Relaxed structures from a DFT study of an N dangling bond (backed by two Si and one Ga) near the interface of Si3N4 on the polar faces of GaN

They can include metastable forms and reference structures, such as a clean host or a free molecule. Learned potentials proposed many of the starting structures, and made any amorphous part.

A reaction's end (Ga75H20N146Si50, net moment 1 μB), relaxed in HSE06:
291
Lattice="11.4786 0 0 -0.4415 11.4701 0 -0.2932 -0.2245 23.9293" pbc="T T T"
H 7.244 10.288 0.021
N 10.162 1.234 0.442
N 0.03 6.63 0.539
N 9.184 4.407 0.683
N 6.994 1.964 0.813
N 3.839 2.715 0.836
N 0.763 3.567 0.831
N 6.132 4.981 0.764
N 2.166 8.856 0.837
N 10.537 9.635 0.789
N 4.303 11.089 0.773
N 1.685 0.432 0.856
N 3.056 5.776 0.882
N 8.304 7.356 0.929
N 5.265 8.077 0.9
N 7.416 10.399 1.008
Ga 8.739 2.499 1.252
Ga 9.229 10.971 1.317
Ga 6.53 0.269 1.448
Ga 0.403 1.681 1.358
Ga 5.691 3.172 1.409
Ga 10.952 4.874 1.415
Ga 4.752 6.26 1.42
Ga 1.78 7.028 1.369
Ga 10.133 7.839 1.353
Ga 0.839 10.182 1.393
Ga 3.375 0.901 1.452
Ga 2.583 4.083 1.467
Ga 7.846 5.561 1.46
Ga 3.916 9.338 1.492
Ga 6.999 8.613 1.565
N 0.352 1.738 3.336
N 8.795 2.501 3.269
N 10.965 4.828 3.336
N 10.103 7.84 3.314
N 9.216 10.933 3.296
N 6.531 0.19 3.4
N 3.474 0.942 3.403
N 5.651 3.256 3.369
N 2.567 3.995 3.409
N 7.872 5.544 3.38
N 4.813 6.311 3.389
N 1.689 7.083 3.354
N 3.908 9.359 3.412
N 0.811 10.117 3.365
N 7 8.607 3.467
Ga 1.68 0.446 3.983
Ga 10.088 1.232 3.99
Ga 7.01 1.99 3.957
Ga 3.899 2.728 4.029
Ga 0.8 3.505 3.998
Ga 9.208 4.263 3.982
Ga 6.1 5.024 4.023
Ga 3.022 5.8 3.984
Ga -0.055 6.595 4.018
Ga 8.348 7.328 4.021
Ga 2.12 8.855 4.022
Ga 10.526 9.641 3.976
Ga 7.452 10.422 4.009
Ga 5.226 8.077 4.061
Ga 4.342 11.151 4.056
N 7.002 1.977 5.928
N 9.21 4.266 5.934
N 10.521 9.636 5.934
N 1.683 0.447 5.957
N 10.086 1.214 5.952
N 3.898 2.732 5.978
N 0.805 3.503 5.953
N 6.11 5.022 5.963
N 3.018 5.793 5.951
N -0.07 6.573 5.964
N 8.337 7.333 5.961
N 5.222 8.083 5.995
N 2.127 8.862 5.97
N 7.448 10.404 5.96
N 4.34 11.148 5.998
Ga 6.555 0.2 6.602
Ga 3.442 0.953 6.62
Ga 0.373 1.721 6.615
Ga 8.757 2.482 6.586
Ga 5.669 3.232 6.593
Ga 2.574 4.011 6.602
Ga 10.974 4.779 6.59
Ga 7.877 5.541 6.57
Ga 4.781 6.286 6.605
Ga 1.709 7.073 6.595
Ga 10.097 7.867 6.603
Ga 6.999 8.615 6.581
Ga 3.891 9.36 6.614
Ga 0.803 10.138 6.613
Ga 9.209 10.902 6.61
N 8.752 2.485 8.537
N 5.66 3.222 8.541
N 10.985 4.778 8.542
N 7.868 5.55 8.506
N 1.713 7.07 8.54
N 6.989 8.614 8.525
N 6.543 0.185 8.562
N 3.441 0.947 8.572
N 0.378 1.716 8.584
N 2.575 4 8.564
N 4.784 6.269 8.555
N 10.101 7.888 8.552
N 3.887 9.34 8.553
N 0.807 10.126 8.58
N 9.206 10.896 8.57
Ga 9.197 4.287 9.129
Ga -0.061 6.587 9.139
Ga 8.325 7.338 9.124
Ga 5.228 8.064 9.145
Ga 10.078 1.215 9.192
Ga 6.985 1.972 9.198
Ga 3.901 2.726 9.222
Ga 0.824 3.498 9.229
Ga 6.12 4.992 9.177
Ga 3.01 5.782 9.2
Ga 2.127 8.845 9.217
Ga 7.435 10.387 9.193
Ga 4.315 11.125 9.18
Ga 1.694 0.423 9.262
Ga 10.536 9.665 9.28
N 8.334 7.359 11.038
N 10.058 1.228 11.131
N 9.193 4.328 11.052
N 6.133 4.952 11.127
N -0.065 6.619 11.06
N 5.237 8.019 11.084
N 4.277 11.07 11.114
N 1.688 0.397 11.22
N 6.992 1.955 11.155
N 3.903 2.72 11.175
N 0.823 3.513 11.234
N 3.002 5.778 11.163
N 2.138 8.811 11.178
N 7.419 10.38 11.164
N 10.539 9.723 11.312
Ga 6.471 0.157 11.719
Ga 8.769 2.551 11.702
Ga 10.95 4.852 11.654
Ga 7.861 5.603 11.721
Ga 4.804 6.221 11.718
Ga 10.079 7.88 11.729
Ga 6.99 8.571 11.704
Ga 3.925 9.263 11.742
Ga 0.347 1.686 11.835
Ga 2.617 4.005 11.848
Ga 1.666 7.036 11.813
Ga 3.455 0.92 11.865
Ga 5.679 3.184 11.877
Ga 9.118 10.99 11.867
Ga 0.913 10.088 11.99
H 3.492 0.979 13.427
H 0.252 1.524 13.386
N 9.017 2.937 13.541
N 6.136 0.104 13.556
N 10.784 5.197 13.585
N 8.082 5.768 13.634
N 4.989 6.065 13.626
N 9.994 7.809 13.628
N 6.971 8.251 13.591
N 1.415 7.077 13.75
N 4.051 8.656 13.741
N 2.989 4.278 13.839
N 9.041 -0.001 13.936
N 5.474 3.074 13.86
H -0.032 4.531 14.002
N 1.538 9.772 13.96
Si 9.139 4.556 14.078
Si 8.397 7.403 14.148
H 4.257 9.588 14.13
Si 5.487 7.585 14.197
Si -0.228 6.823 14.262
Si 4.714 4.561 14.395
H 0.481 2.679 14.472
Si 2.379 8.317 14.485
H 9.329 10.969 14.489
Si 5.723 1.475 14.575
Si 6.969 11.217 14.627
Si 8.882 1.725 14.713
N 0.559 3.43 15.162
N 7.327 1.392 15.332
Si 0.903 10.589 15.25
Si 2.15 3.954 15.355
N 1.546 0.798 15.5
N 9.207 4.322 15.747
N 10.684 10.658 15.68
N 3.332 2.795 15.845
N 4.697 0.543 15.885
N 10.14 1.847 15.915
N 5.694 7.652 15.905
N 8.466 7.861 15.853
N 6.583 10.186 15.91
N -0.39 6.793 16.014
N 4.749 4.828 16.118
Si 3.051 1.197 16.243
Si 10.617 3.474 16.18
N 2.809 8.04 16.175
Si -0.07 0.81 16.285
H 9.023 5.106 16.356
N 1.967 5.301 16.425
Si 7.035 8.603 16.427
Si 9.801 7.589 16.896
Si 4.385 7.952 16.9
N 1.29 10.025 16.892
Si 5.274 10.905 16.891
Si 4.547 3.349 17
H 6.432 2.079 17.082
Si 3.481 5.414 17.215
Si 0.489 5.777 17.166
Si -0.359 10.203 17.298
N 4.243 9.609 17.498
N 11.082 4.232 17.615
Si 2.516 9.175 17.595
N 5.697 2.369 17.732
H 6.818 6.054 17.841
N 2.614 1.381 17.897
N 10.301 8.921 17.934
N -0.123 0.319 18.007
N 9.406 6.44 18.093
N 4.086 6.72 18.107
N 7.083 8.781 18.144
N 6.848 0.132 18.168
N 3.5 4.015 18.202
H 2.081 0.626 18.302
N 0.604 6.766 18.594
H 8.757 2.154 18.664
Si 7.934 5.999 18.799
Si 2.683 2.734 18.937
Si 7.369 10.373 18.869
N 9.666 2.22 19.11
Si 10.072 3.902 19.053
Si 5.909 1.281 19.156
N 8.365 4.436 19.344
N 2.122 8.856 19.33
Si 10.376 0.693 19.414
Si 10.57 6.527 19.382
N 8.982 10.685 19.489
Si 10.11 9.308 19.634
Si 6.509 8.137 19.711
Si 4.287 6.291 19.83
Si 1.609 7.278 19.94
N 4.986 -0.062 19.953
N 1.312 3.039 19.964
N 3.829 2.296 20.113
N 10.941 4.99 20.077
N 5.432 4.91 20.178
N 7.501 6.87 20.245
N 2.572 5.873 20.267
N 9.897 7.787 20.321
N 4.904 7.939 20.272
N 6.648 9.765 20.311
N 6.406 2.486 20.367
Si 7.118 4.052 20.44
N 2.147 0.33 20.489
Si 1.135 4.667 20.612
N -0.019 9.898 20.579
Si 1.726 10.074 20.567
Si 3.78 0.736 20.798
Si 4.904 3.369 20.758
Si 4.79 9.749 20.799
Si 1.138 1.608 21.047
N 10.998 0.943 21.133
H -0.376 10.709 21.096
N 0.699 7.369 21.549
Si 8.692 7.381 21.469
H 0.154 8.229 21.5
N 3.145 9.897 21.662
Si 7.266 10.101 21.911
N 8.376 0.286 22.147
N 7.367 4.308 22.176
N 0.778 4.834 22.32
N 8.199 8.749 22.321
N 4.52 3.635 22.413
N 9.547 6.031 22.358
N 5.536 10.156 22.396
H 7.574 0.828 22.484
N 4.076 0.942 22.472
Si 9.813 1.261 22.503
N 1.68 2.307 22.533
N 10.125 3.037 22.522
H 5.491 6.118 22.567
Si -0.166 6.238 22.643
Si 8.973 4.4 22.839
Si 5.788 4.721 22.943
Si 3.429 2.408 23.045
Si 0.383 3.355 23.04
Si 4.056 10.832 22.953
H 1.926 8.632 23.746
H 10.174 9.393 23.7
H 7.96 7.288 23.85
H 5.012 7.903 23.812
